Relaxed structures: Sb4Te3

In Sb4Te3, one Sb atom in 16 (6-fold site) was replaced by Mg or Al. All runs used one cell of 28 atoms, in which the atoms and the lattice relaxed.

Sb4Te3 (R-3m), relaxed in WC (SIESTA):
{"group": "R-3m", "cell": {"a": 4.326, "c": 40.499}, "sites": [["Sb", "6c", 0, 0, 0.1475], ["Sb", "6c", 0, 0, 0.2853], ["Te", "3a", 0, 0, 0], ["Te", "6c", 0, 0, 0.4237]]}

Mg substituting for Sb (6-fold site) in Sb4Te3 (R-3m), 1 in 16, relaxed in r2SCAN (VASP):
{"group": "R3m", "cell": {"a": 8.596, "c": 42.755}, "sites": [["Mg", "3a", 0, 0, 0.2902], ["Sb", "3a", 0, 0, 0.1489], ["Sb", "3a", 0, 0, 0.7136], ["Sb", "3a", 0, 0, 0.8516], ["Sb", "9b", 0.0004, 0.5002, 0.8513], ["Sb", "9b", 0.1672, 0.3345, 0.4822], ["Sb", "9b", 0.1685, 0.337, 0.6191], ["Sb", "9b", 0.1686, 0.3371, 0.045], ["Te", "3a", 0, 0, 0.4192], ["Te", "3a", 0, 0, 0.5797], ["Te", "3a", 0, 0, 0.9997], ["Te", "9b", 0.0006, 0.5003, 0.4189], ["Te", "9b", 0.009, 0.5045, 0.9995], ["Te", "9b", 0.1717, 0.3434, 0.9162]]}

Mg substituting for Sb (6-fold site) in Sb4Te3 (R-3m), 1 in 16, relaxed in PBEsol (VASP):
{"group": "R3m", "cell": {"a": 8.536, "c": 40.707}, "sites": [["Mg", "3a", 0, 0, 0.2881], ["Sb", "3a", 0, 0, 0.1474], ["Sb", "3a", 0, 0, 0.714], ["Sb", "3a", 0, 0, 0.8534], ["Sb", "9b", 0.0015, 0.5007, 0.8525], ["Sb", "9b", 0.1679, 0.3358, 0.4813], ["Sb", "9b", 0.168, 0.3359, 0.6178], ["Sb", "9b", 0.1681, 0.3362, 0.0471], ["Te", "3a", 0, 0, 0.4236], ["Te", "3a", 0, 0, 0.576], ["Te", "3a", 0, 0, 0.9999], ["Te", "9b", 0.0014, 0.5007, 0.4227], ["Te", "9b", 0.0078, 0.5039, 0.999], ["Te", "9b", 0.172, 0.344, 0.9121]]}

Mg substituting for Sb (6-fold site) in Sb4Te3 (R-3m), 1 in 16, relaxed in mBEEF (VASP):
{"group": "R3m", "cell": {"a": 8.575, "c": 40.699}, "sites": [["Mg", "3a", 0, 0, 0.7117], ["Sb", "3a", 0, 0, 0.1482], ["Sb", "3a", 0, 0, 0.2843], ["Sb", "3a", 0, 0, 0.8518], ["Sb", "9b", 0.0008, 0.5004, 0.8522], ["Sb", "9b", 0.0028, 0.5014, 0.7154], ["Sb", "9b", 0.0041, 0.502, 0.2868], ["Sb", "9b", 0.167, 0.3339, 0.4809], ["Te", "3a", 0, 0, 0.0002], ["Te", "3a", 0, 0, 0.4235], ["Te", "3a", 0, 0, 0.5772], ["Te", "9b", 0.0093, 0.5046, 0.4206], ["Te", "9b", 0.167, 0.334, 0.9109], ["Te", "9b", 0.1711, 0.3421, 0.3342]]}

Mg substituting for Sb (6-fold site) in Sb4Te3 (R-3m), 1 in 16, relaxed in WC (SIESTA):
{"group": "R3m", "cell": {"a": 8.574, "c": 40.816}, "sites": [["Mg", "3a", 0, 0, 0.7122], ["Sb", "3a", 0, 0, 0.1457], ["Sb", "3a", 0, 0, 0.2866], ["Sb", "3a", 0, 0, 0.8529], ["Sb", "9b", 0.0024, 0.5012, 0.7157], ["Sb", "9b", 0.0026, 0.5013, 0.2859], ["Sb", "9b", 0.0039, 0.5019, 0.8519], ["Sb", "9b", 0.1675, 0.335, 0.4809], ["Te", "3a", 0, 0, 0.4243], ["Te", "3a", 0, 0, 0.5757], ["Te", "3a", 0, 0, 0.9999], ["Te", "9b", 0.0126, 0.5063, 0.4216], ["Te", "9b", 0.1677, 0.3355, 0.9104], ["Te", "9b", 0.1707, 0.3413, 0.3345]]}

Al substituting for Sb (6-fold site) in Sb4Te3 (R-3m), 1 in 16, relaxed in r2SCAN (VASP):
{"group": "R3m", "cell": {"a": 8.557, "c": 43.605}, "sites": [["Al", "3a", 0, 0, 0.2922], ["Sb", "3a", 0, 0, 0.1487], ["Sb", "3a", 0, 0, 0.7144], ["Sb", "3a", 0, 0, 0.8514], ["Sb", "9b", 0.167, 0.3339, 0.6203], ["Sb", "9b", 0.1672, 0.3344, 0.1839], ["Sb", "9b", 0.1678, 0.3356, 0.4819], ["Sb", "9b", 0.1683, 0.3366, 0.044], ["Te", "3a", 0, 0, 0.4175], ["Te", "3a", 0, 0, 0.5811], ["Te", "3a", 0, 0, 0.9995], ["Te", "9b", 0.0171, 0.5085, 0.9981], ["Te", "9b", 0.1673, 0.3345, 0.7509], ["Te", "9b", 0.1797, 0.3595, 0.9193]]}

Al substituting for Sb (6-fold site) in Sb4Te3 (R-3m), 1 in 16, relaxed in PBEsol (VASP):
{"group": "R3m", "cell": {"a": 8.553, "c": 40.442}, "sites": [["Al", "3a", 0, 0, 0.7117], ["Sb", "3a", 0, 0, 0.1457], ["Sb", "3a", 0, 0, 0.286], ["Sb", "3a", 0, 0, 0.8528], ["Sb", "9b", 0.0008, 0.5004, 0.7153], ["Sb", "9b", 0.0031, 0.5016, 0.2865], ["Sb", "9b", 0.004, 0.502, 0.852], ["Sb", "9b", 0.1671, 0.3342, 0.4808], ["Te", "3a", 0, 0, 0.0002], ["Te", "3a", 0, 0, 0.4239], ["Te", "3a", 0, 0, 0.5765], ["Te", "9b", 0.0234, 0.5117, 0.4199], ["Te", "9b", 0.1678, 0.3357, 0.9109], ["Te", "9b", 0.1753, 0.3506, 0.3357]]}

Al substituting for Sb (6-fold site) in Sb4Te3 (R-3m), 1 in 16, relaxed in mBEEF (VASP):
{"group": "R3m", "cell": {"a": 8.58, "c": 40.634}, "sites": [["Al", "3a", 0, 0, 0.7109], ["Sb", "3a", 0, 0, 0.1481], ["Sb", "3a", 0, 0, 0.284], ["Sb", "3a", 0, 0, 0.852], ["Sb", "9b", 0.0003, 0.5001, 0.1478], ["Sb", "9b", 0.0005, 0.5002, 0.7149], ["Sb", "9b", 0.0016, 0.5008, 0.8524], ["Sb", "9b", 0.0041, 0.502, 0.2872], ["Te", "3a", 0, 0, 0.0004], ["Te", "3a", 0, 0, 0.4232], ["Te", "3a", 0, 0, 0.5778], ["Te", "9b", 0.0249, 0.5124, 0.4185], ["Te", "9b", 0.1674, 0.3348, 0.9113], ["Te", "9b", 0.1763, 0.3526, 0.3357]]}

Al substituting for Sb (6-fold site) in Sb4Te3 (R-3m), 1 in 16, relaxed in WC (SIESTA):
{"group": "R3m", "cell": {"a": 8.589, "c": 40.568}, "sites": [["Al", "3a", 0, 0, 0.2879], ["Sb", "3a", 0, 0, 0.147], ["Sb", "3a", 0, 0, 0.7132], ["Sb", "3a", 0, 0, 0.8551], ["Sb", "9b", 0.0011, 0.5006, 0.8525], ["Sb", "9b", 0.167, 0.334, 0.6179], ["Sb", "9b", 0.168, 0.3361, 0.0472], ["Sb", "9b", 0.1692, 0.3384, 0.4815], ["Te", "3a", 0, 0, 0.4241], ["Te", "3a", 0, 0, 0.5757], ["Te", "3a", 0, 0, 0.9998], ["Te", "9b", 0.0031, 0.5016, 0.4227], ["Te", "9b", 0.0183, 0.5091, 0.9974], ["Te", "9b", 0.1792, 0.3583, 0.9131]]}
